Relaxed structures from a DFT study of HF adsorbed on Rh(211)

They can include metastable forms and reference structures, such as a clean host or a free molecule. Learned potentials proposed many of the starting structures, and made any amorphous part.

A slab (FHRh72), relaxed in rev-vdW-DF2 with the first 36 atoms held:
74
Lattice="10.4379 0 0 -2.0876 10.227 0 0 0 22.5" pbc="T T F"
Rh 9.394 0.852 6
Rh 7.307 2.557 6
Rh 5.219 4.261 6
Rh 3.131 5.966 6
Rh 1.044 7.67 6
Rh -1.044 9.375 6
Rh 3.479 0 6.778
Rh 1.392 1.704 6.778
Rh -0.696 3.409 6.778
Rh 7.654 5.114 6.778
Rh 5.567 6.818 6.778
Rh 3.479 8.523 6.778
Rh 5.915 0.852 7.556
Rh 3.827 2.557 7.556
Rh 1.74 4.261 7.556
Rh -0.348 5.966 7.556
Rh 8.002 7.67 7.556
Rh 5.915 9.375 7.556
Rh 0 0 8.334
Rh 8.35 1.704 8.334
Rh 6.263 3.409 8.334
Rh 4.175 5.114 8.334
Rh 2.088 6.818 8.334
Rh 0 8.523 8.334
Rh 2.436 0.852 9.112
Rh 0.348 2.557 9.112
Rh 8.698 4.261 9.112
Rh 6.611 5.966 9.112
Rh 4.523 7.67 9.112
Rh 2.436 9.375 9.112
Rh 6.959 0 9.89
Rh 4.871 1.704 9.89
Rh 2.783 3.409 9.89
Rh 0.696 5.114 9.89
Rh -1.392 6.818 9.89
Rh 6.959 8.523 9.89
Rh 9.385 0.835 10.651
Rh 7.292 2.545 10.651
Rh 5.207 4.248 10.657
Rh 3.12 5.952 10.657
Rh 1.033 7.656 10.657
Rh -1.054 9.361 10.657
Rh 1.373 1.681 11.395
Rh 9.721 3.382 11.398
Rh 7.635 5.09 11.395
Rh 5.547 6.795 11.395
Rh 3.46 8.498 11.394
Rh 1.373 10.203 11.396
Rh 5.916 0.847 12.182
Rh 3.826 2.553 12.177
Rh 1.738 4.26 12.177
Rh -0.349 5.963 12.177
Rh 7.999 7.668 12.177
Rh 5.91 9.375 12.182
Rh 8.35 1.704 13.016
Rh 6.262 3.408 13.041
Rh 4.173 5.114 13.04
Rh 2.087 6.817 13.043
Rh 0.001 8.521 13.04
Rh -2.088 10.226 13.041
Rh 2.424 0.841 13.692
Rh 0.339 2.548 13.699
Rh 8.691 4.25 13.698
Rh 6.602 5.952 13.692
Rh 4.516 7.667 13.693
Rh 2.434 9.367 13.693
Rh 4.825 1.665 14.412
Rh 2.746 3.365 14.412
Rh 0.66 5.069 14.415
Rh 9.01 6.773 14.412
Rh 6.93 8.469 14.411
Rh 4.843 10.194 14.44
H 8.539 1.844 15.531
F 8.14 1.371 16.265

A slab (FHRh72), relaxed in rev-vdW-DF2 with the first 36 atoms held:
74
Lattice="10.4379 0 0 -2.0876 10.227 0 0 0 22.5" pbc="T T F"
Rh 9.394 0.852 6
Rh 7.307 2.557 6
Rh 5.219 4.261 6
Rh 3.131 5.966 6
Rh 1.044 7.67 6
Rh -1.044 9.375 6
Rh 3.479 0 6.778
Rh 1.392 1.704 6.778
Rh -0.696 3.409 6.778
Rh 7.654 5.114 6.778
Rh 5.567 6.818 6.778
Rh 3.479 8.523 6.778
Rh 5.915 0.852 7.556
Rh 3.827 2.557 7.556
Rh 1.74 4.261 7.556
Rh -0.348 5.966 7.556
Rh 8.002 7.67 7.556
Rh 5.915 9.375 7.556
Rh 0 0 8.334
Rh 8.35 1.704 8.334
Rh 6.263 3.409 8.334
Rh 4.175 5.114 8.334
Rh 2.088 6.818 8.334
Rh 0 8.523 8.334
Rh 2.436 0.852 9.112
Rh 0.348 2.557 9.112
Rh 8.698 4.261 9.112
Rh 6.611 5.966 9.112
Rh 4.523 7.67 9.112
Rh 2.436 9.375 9.112
Rh 6.959 0 9.89
Rh 4.871 1.704 9.89
Rh 2.783 3.409 9.89
Rh 0.696 5.114 9.89
Rh -1.392 6.818 9.89
Rh 6.959 8.523 9.89
Rh 9.38 0.84 10.651
Rh 7.295 2.544 10.657
Rh 5.208 4.248 10.657
Rh 3.121 5.952 10.657
Rh 1.033 7.656 10.657
Rh -1.053 9.358 10.651
Rh 1.37 1.678 11.398
Rh 9.723 3.385 11.395
Rh 7.635 5.09 11.396
Rh 5.547 6.794 11.394
Rh 3.461 8.499 11.395
Rh 1.372 10.203 11.395
Rh 5.913 0.849 12.177
Rh 3.825 2.555 12.177
Rh 1.739 4.259 12.177
Rh -0.351 5.963 12.177
Rh 7.997 7.671 12.182
Rh 5.916 9.37 12.182
Rh -0.001 -0.001 13.016
Rh 8.349 1.704 13.041
Rh 6.261 3.409 13.04
Rh 4.174 5.112 13.043
Rh 2.088 6.816 13.04
Rh -0.001 8.521 13.041
Rh 2.426 0.843 13.698
Rh 0.341 2.546 13.699
Rh 8.69 4.247 13.692
Rh 6.603 5.963 13.693
Rh 4.521 7.662 13.693
Rh 2.423 9.364 13.692
Rh 4.834 1.66 14.412
Rh 2.748 3.365 14.415
Rh 0.66 5.068 14.412
Rh 9.017 6.765 14.412
Rh 6.932 8.488 14.441
Rh 4.825 10.188 14.412
H 0.093 0.219 15.529
F 8.059 9.961 16.264

A slab (FHRh72), relaxed in rev-vdW-DF2 with the first 36 atoms held:
74
Lattice="10.4379 0 0 -2.0876 10.227 0 0 0 22.5" pbc="T T F"
Rh 9.394 0.852 6
Rh 7.307 2.557 6
Rh 5.219 4.261 6
Rh 3.131 5.966 6
Rh 1.044 7.67 6
Rh -1.044 9.375 6
Rh 3.479 0 6.778
Rh 1.392 1.704 6.778
Rh -0.696 3.409 6.778
Rh 7.654 5.114 6.778
Rh 5.567 6.818 6.778
Rh 3.479 8.523 6.778
Rh 5.915 0.852 7.556
Rh 3.827 2.557 7.556
Rh 1.74 4.261 7.556
Rh -0.348 5.966 7.556
Rh 8.002 7.67 7.556
Rh 5.915 9.375 7.556
Rh 0 0 8.334
Rh 8.35 1.704 8.334
Rh 6.263 3.409 8.334
Rh 4.175 5.114 8.334
Rh 2.088 6.818 8.334
Rh 0 8.523 8.334
Rh 2.436 0.852 9.112
Rh 0.348 2.557 9.112
Rh 8.698 4.261 9.112
Rh 6.611 5.966 9.112
Rh 4.523 7.67 9.112
Rh 2.436 9.375 9.112
Rh 6.959 0 9.89
Rh 4.871 1.704 9.89
Rh 2.783 3.409 9.89
Rh 0.696 5.114 9.89
Rh -1.392 6.818 9.89
Rh 6.959 8.523 9.89
Rh 9.385 0.835 10.651
Rh 7.292 2.545 10.651
Rh 5.207 4.248 10.657
Rh 3.12 5.952 10.657
Rh 1.033 7.657 10.657
Rh -1.054 9.361 10.657
Rh 1.372 1.681 11.395
Rh 9.72 3.383 11.398
Rh 7.635 5.09 11.395
Rh 5.547 6.795 11.396
Rh 3.46 8.499 11.394
Rh 1.373 10.203 11.395
Rh 5.916 0.848 12.182
Rh 3.826 2.553 12.177
Rh 1.738 4.26 12.177
Rh -0.349 5.964 12.177
Rh 8 7.668 12.177
Rh 5.91 9.375 12.182
Rh 0 -0.001 13.041
Rh 8.35 1.704 13.016
Rh 6.262 3.408 13.041
Rh 4.173 5.114 13.04
Rh 2.087 6.817 13.043
Rh 0 8.521 13.04
Rh 2.424 0.841 13.692
Rh 0.338 2.548 13.698
Rh 8.691 4.25 13.699
Rh 6.602 5.952 13.692
Rh 4.516 7.668 13.693
Rh 2.434 9.367 13.693
Rh 4.825 1.666 14.412
Rh 2.746 3.365 14.412
Rh 0.66 5.069 14.415
Rh 9.01 6.773 14.412
Rh 6.929 8.47 14.412
Rh 4.845 10.193 14.44
H 8.423 1.943 15.526
F 8.045 1.455 16.263

A slab (FHRh72), relaxed in rev-vdW-DF2 with the first 36 atoms held:
74
Lattice="10.4379 0 0 -2.0876 10.227 0 0 0 22.5" pbc="T T F"
Rh 9.394 0.852 6
Rh 7.307 2.557 6
Rh 5.219 4.261 6
Rh 3.131 5.966 6
Rh 1.044 7.67 6
Rh -1.044 9.375 6
Rh 3.479 0 6.778
Rh 1.392 1.704 6.778
Rh -0.696 3.409 6.778
Rh 7.654 5.114 6.778
Rh 5.567 6.818 6.778
Rh 3.479 8.523 6.778
Rh 5.915 0.852 7.556
Rh 3.827 2.557 7.556
Rh 1.74 4.261 7.556
Rh -0.348 5.966 7.556
Rh 8.002 7.67 7.556
Rh 5.915 9.375 7.556
Rh 0 0 8.334
Rh 8.35 1.704 8.334
Rh 6.263 3.409 8.334
Rh 4.175 5.114 8.334
Rh 2.088 6.818 8.334
Rh 0 8.523 8.334
Rh 2.436 0.852 9.112
Rh 0.348 2.557 9.112
Rh 8.698 4.261 9.112
Rh 6.611 5.966 9.112
Rh 4.523 7.67 9.112
Rh 2.436 9.375 9.112
Rh 6.959 0 9.89
Rh 4.871 1.704 9.89
Rh 2.783 3.409 9.89
Rh 0.696 5.114 9.89
Rh -1.392 6.818 9.89
Rh 6.959 8.523 9.89
Rh 9.382 0.839 10.657
Rh 7.295 2.543 10.657
Rh 5.208 4.248 10.657
Rh 3.121 5.952 10.657
Rh 1.035 7.653 10.651
Rh -1.058 9.363 10.651
Rh 1.372 1.681 11.395
Rh 9.722 3.386 11.396
Rh 7.635 5.09 11.394
Rh 5.548 6.794 11.395
Rh 3.46 8.499 11.395
Rh 1.37 10.201 11.398
Rh 5.913 0.851 12.177
Rh 3.826 2.555 12.177
Rh 1.737 4.259 12.177
Rh -0.353 5.966 12.182
Rh 8.003 7.666 12.182
Rh 5.913 9.371 12.177
Rh 10.437 -0.001 13.041
Rh 8.348 1.705 13.04
Rh 6.262 3.408 13.043
Rh 4.176 5.112 13.04
Rh 2.087 6.817 13.041
Rh -0.001 8.522 13.016
Rh 2.429 0.841 13.699
Rh 0.34 2.543 13.692
Rh 8.691 4.258 13.693
Rh 6.609 5.958 13.693
Rh 4.511 7.659 13.692
Rh 2.426 9.366 13.698
Rh 4.835 1.66 14.415
Rh 2.747 3.364 14.412
Rh 0.667 5.061 14.412
Rh 9.019 6.784 14.44
Rh 6.912 8.484 14.411
Rh 4.834 10.183 14.412
H 0.112 8.72 15.533
F -0.279 8.238 16.266

A slab (FHRh72), relaxed in rev-vdW-DF2 with the first 36 atoms held:
74
Lattice="10.4379 0 0 -2.0876 10.227 0 0 0 22.5" pbc="T T F"
Rh 9.394 0.852 6
Rh 7.307 2.557 6
Rh 5.219 4.261 6
Rh 3.131 5.966 6
Rh 1.044 7.67 6
Rh -1.044 9.375 6
Rh 3.479 0 6.778
Rh 1.392 1.704 6.778
Rh -0.696 3.409 6.778
Rh 7.654 5.114 6.778
Rh 5.567 6.818 6.778
Rh 3.479 8.523 6.778
Rh 5.915 0.852 7.556
Rh 3.827 2.557 7.556
Rh 1.74 4.261 7.556
Rh -0.348 5.966 7.556
Rh 8.002 7.67 7.556
Rh 5.915 9.375 7.556
Rh 0 0 8.334
Rh 8.35 1.704 8.334
Rh 6.263 3.409 8.334
Rh 4.175 5.114 8.334
Rh 2.088 6.818 8.334
Rh 0 8.523 8.334
Rh 2.436 0.852 9.112
Rh 0.348 2.557 9.112
Rh 8.698 4.261 9.112
Rh 6.611 5.966 9.112
Rh 4.523 7.67 9.112
Rh 2.436 9.375 9.112
Rh 6.959 0 9.89
Rh 4.871 1.704 9.89
Rh 2.783 3.409 9.89
Rh 0.696 5.114 9.89
Rh -1.392 6.818 9.89
Rh 6.959 8.523 9.89
Rh 9.385 0.836 10.654
Rh 7.295 2.543 10.655
Rh 5.205 4.249 10.654
Rh 3.12 5.952 10.657
Rh 1.034 7.658 10.655
Rh -1.055 9.361 10.657
Rh 1.372 1.681 11.395
Rh 9.722 3.385 11.395
Rh 7.635 5.089 11.395
Rh 5.548 6.794 11.395
Rh 3.46 8.499 11.394
Rh 1.373 10.203 11.394
Rh 5.913 0.85 12.182
Rh 3.828 2.551 12.18
Rh 1.738 4.26 12.176
Rh -0.347 5.967 12.175
Rh 8.002 7.668 12.176
Rh 5.91 9.375 12.18
Rh 0 0 13.04
Rh 8.352 1.703 13.032
Rh 6.261 3.411 13.032
Rh 4.175 5.114 13.041
Rh 2.086 6.818 13.04
Rh 0 8.521 13.04
Rh 2.429 0.843 13.691
Rh 0.339 2.548 13.694
Rh 8.693 4.254 13.696
Rh 6.604 5.955 13.694
Rh 4.515 7.662 13.691
Rh 2.429 9.367 13.694
Rh 4.824 1.673 14.421
Rh 2.744 3.369 14.412
Rh 0.66 5.069 14.413
Rh 9.01 6.774 14.413
Rh 6.927 8.476 14.412
Rh 4.85 10.174 14.422
H 7.385 2.619 15.437
F 7.05 2.204 16.235
